Relaxed surfaces of SrV4N4 (I4/m)

Miller indices refer to the conventional cell with roughly a = 8.1 Å, c = 3.1 Å. A slab's termination, or an adsorbate's site, needn't be the most stable one. Unless it was free, the lattice is the bulk crystal's, which may come from another functional.

A (110) slab (24 N, 6 Sr and 24 V atoms), relaxed in r2SCAN:
54
Lattice="5.8512 0 0 -1.6839 6.0477 0 0 0 32.3105" pbc="T T F"
Sr 3.951 5.978 7.697
N 3.376 0.892 8.605
N 2.488 4.001 8.62
V 2.156 2.22 9.145
V 1.235 5.243 9.207
N 0.34 1.699 9.54
N -0.567 4.75 9.557
V 4.443 1.255 10.269
V 3.576 4.235 10.275
V 1.062 0.305 10.831
V 0.225 3.309 10.789
N 4.272 2.817 11.441
N 3.42 5.841 11.441
V 2.521 2.332 12.188
V 1.679 5.353 12.187
N 1.016 3.539 12.541
N 1.859 0.518 12.56
Sr 5.421 1.51 13.347
Sr 4.581 4.532 13.345
N 3.142 2.504 14.125
N 2.303 5.528 14.126
V 1.629 3.711 14.449
V 2.474 0.689 14.459
N 0.762 0.211 15.266
N -0.08 3.237 15.264
V 3.941 2.725 15.894
V 3.1 5.752 15.892
V 0.648 1.811 16.417
V -0.196 4.831 16.418
N 4.669 1.299 17.047
N 3.826 4.324 17.045
V 2.959 0.824 17.862
V 2.114 3.847 17.852
N 1.446 2.032 18.185
N 0.602 5.056 18.184
Sr 0.007 0.004 18.966
Sr -0.833 3.026 18.964
N 3.573 0.996 19.77
N 2.729 4.017 19.75
V 2.068 2.204 20.122
V 1.225 5.231 20.124
N 0.316 1.719 20.869
N -0.516 4.743 20.869
V 4.364 1.227 21.522
V 3.527 4.231 21.48
V 1.013 0.301 22.036
V 0.145 3.281 22.041
N 4.249 2.837 22.77
N 3.471 5.834 22.753
V 1.67 5.341 23.103
V 2.433 2.316 23.165
N 2.101 0.535 23.691
N 1.212 3.644 23.705
Sr -1.047 4.606 24.613

A (110) slab (12 N, 3 Sr and 12 V atoms), relaxed in r2SCAN with the first 12 atoms held:
27
Lattice="3.1389 0 0 1.5694 5.6368 0 0 0 31.5199" pbc="T T F"
V 1.569 3.076 12.235
N 3.139 1.928 12.546
Sr 1.569 0 13.337
N 1.569 3.708 14.127
V 3.139 2.561 14.439
N 3.139 0.791 15.265
V 1.569 4.535 15.898
V 1.569 1.102 16.413
N 3.139 4.846 17.045
V 3.139 3.076 17.871
N 1.569 1.928 18.183
Sr 0 0 18.974
Sr 1.569 5.468 7.66
N 3.139 3.559 8.507
V 1.569 2.668 9.143
N 1.569 0.76 9.49
V 3.139 4.587 10.285
V 3.139 1.108 10.796
N 1.569 4.876 11.463
N 3.139 3.712 19.767
V 1.569 2.563 20.118
N 1.569 0.772 20.901
V 3.139 4.542 21.495
V 3.139 1.046 22.073
N 1.569 4.883 22.65
V 1.569 3.051 23.095
N 3.139 2.238 23.55

A (120) slab (48 N, 12 Sr and 48 V atoms), relaxed in r2SCAN:
108
Lattice="6.2778 0 0 0 17.8252 0 0 0 26.0951" pbc="T T F"
Sr 0 17.674 7.634
N 0 12.677 7.927
N 3.139 12.76 7.913
N 1.516 15.597 7.863
N 4.762 15.597 7.863
V 3.139 10.943 8.139
V 0 14.54 8.15
V 3.139 14.645 8.109
V 0 10.874 8.165
N 1.579 10.422 9.027
N 4.698 10.422 9.027
V 1.585 12.671 9.212
V 4.693 12.671 9.212
N 0 7.423 9.324
N 3.139 7.433 9.322
Sr 1.57 5.288 9.388
Sr 4.707 5.288 9.388
V 1.564 8.48 9.531
V 4.714 8.48 9.531
N 0 3.092 9.576
N 3.139 3.095 9.6
N 1.547 0.167 9.723
N 4.731 0.167 9.723
V 1.585 16.027 9.803
V 4.693 16.027 9.803
V 1.567 2.069 9.909
V 4.711 2.069 9.909
V 0 0.078 11.023
V 3.139 0.085 10.974
N 0 15.925 11.011
N 3.139 15.931 11.01
N 1.571 12.764 11.128
N 4.706 12.764 11.128
V 0 13.981 11.138
V 3.139 13.981 11.141
Sr 0 10.689 11.247
Sr 3.139 10.685 11.241
N 0 5.44 11.44
N 3.139 5.442 11.445
V 0 7.368 11.428
V 3.139 7.373 11.425
N 1.568 8.604 11.432
N 4.71 8.604 11.432
V 0 3.509 11.614
V 3.139 3.499 11.612
N 1.567 3.44 12.807
N 4.711 3.44 12.807
V 1.572 5.439 12.753
V 4.705 5.439 12.753
N 0 0.302 12.927
N 3.139 0.307 12.906
V 1.576 1.479 12.943
V 4.702 1.479 12.943
Sr 1.573 16.043 13.048
Sr 4.705 16.043 13.048
V 1.576 12.781 13.152
V 4.702 12.781 13.152
N 0 13.958 13.169
N 3.139 13.954 13.189
V 1.572 8.821 13.342
V 4.705 8.821 13.342
N 1.567 10.82 13.288
N 4.711 10.82 13.288
V 0 10.751 14.481
V 3.139 10.761 14.483
N 3.139 8.818 14.65
N 1.568 5.656 14.664
N 4.71 5.656 14.664
V 0 6.892 14.667
V 3.139 6.887 14.67
N 0 8.82 14.655
Sr 0 3.571 14.848
Sr 3.139 3.576 14.854
V 0 0.279 14.957
V 3.139 0.279 14.954
N 1.571 1.496 14.968
N 4.706 1.496 14.968
V 0 14.182 15.072
V 3.139 14.175 15.121
N 0 16.16 15.084
N 3.139 16.154 15.085
V 1.567 12.191 16.186
V 4.711 12.191 16.186
V 1.585 16.059 16.292
V 4.693 16.059 16.292
N 1.547 14.093 16.372
N 4.731 14.093 16.372
N 0 11.169 16.519
N 3.139 11.165 16.495
V 1.564 5.78 16.564
V 4.714 5.78 16.564
Sr 1.57 8.972 16.707
Sr 4.707 8.972 16.707
N 0 6.837 16.771
N 3.139 6.827 16.773
V 1.585 1.589 16.883
V 4.693 1.589 16.883
N 1.579 3.838 17.068
N 4.698 3.838 17.068
V 0 3.386 17.931
V 0 17.546 17.945
V 3.139 3.317 17.956
V 3.139 17.44 17.986
N 3.139 1.5 18.182
N 0 1.583 18.168
N 1.516 16.488 18.232
N 4.762 16.488 18.232
Sr 0 14.411 18.461

A (130) slab (20 N, 5 Sr and 20 V atoms), relaxed in r2SCAN:
45
Lattice="3.1389 0 0 1.5694 12.6043 0 0 0 26.9303" pbc="T T F"
V 3.139 0.683 7.92
N 3.139 2.509 7.934
N 1.569 5.422 8.176
Sr 3.139 7.552 8.306
V 3.139 4.334 8.354
N 1.569 9.673 8.563
N 1.569 0.072 8.709
V 3.139 10.687 8.924
V 1.569 2.287 9.208
V 1.569 5.411 10.225
N 1.569 7.382 10.394
V 1.569 9.296 10.613
N 3.139 10.53 10.816
Sr 3.139 0.008 10.94
N 1.569 2.064 11.127
V 3.139 3.262 11.324
N 3.139 5.197 11.439
V 3.139 7.169 11.645
V 3.139 10.471 12.738
N 3.139 12.45 13.03
V 1.569 1.8 13.104
N 3.139 2.945 13.333
Sr 1.569 5.042 13.465
N 3.139 7.139 13.597
V 1.569 8.283 13.826
N 1.569 10.238 13.9
V 1.569 12.217 14.193
V 3.139 2.914 15.285
N 3.139 4.886 15.491
V 3.139 6.822 15.607
N 1.569 8.02 15.803
Sr 3.139 10.075 15.991
N 1.569 12.158 16.114
V 1.569 0.787 16.317
N 1.569 2.702 16.536
V 1.569 4.672 16.705
V 1.569 7.796 17.722
V 1.569 12 18.007
N 1.569 10.011 18.221
N 1.569 0.41 18.368
Sr 3.139 2.531 18.624
V 3.139 5.75 18.576
N 1.569 4.662 18.754
N 3.139 7.575 18.996
V 3.139 9.4 19.01
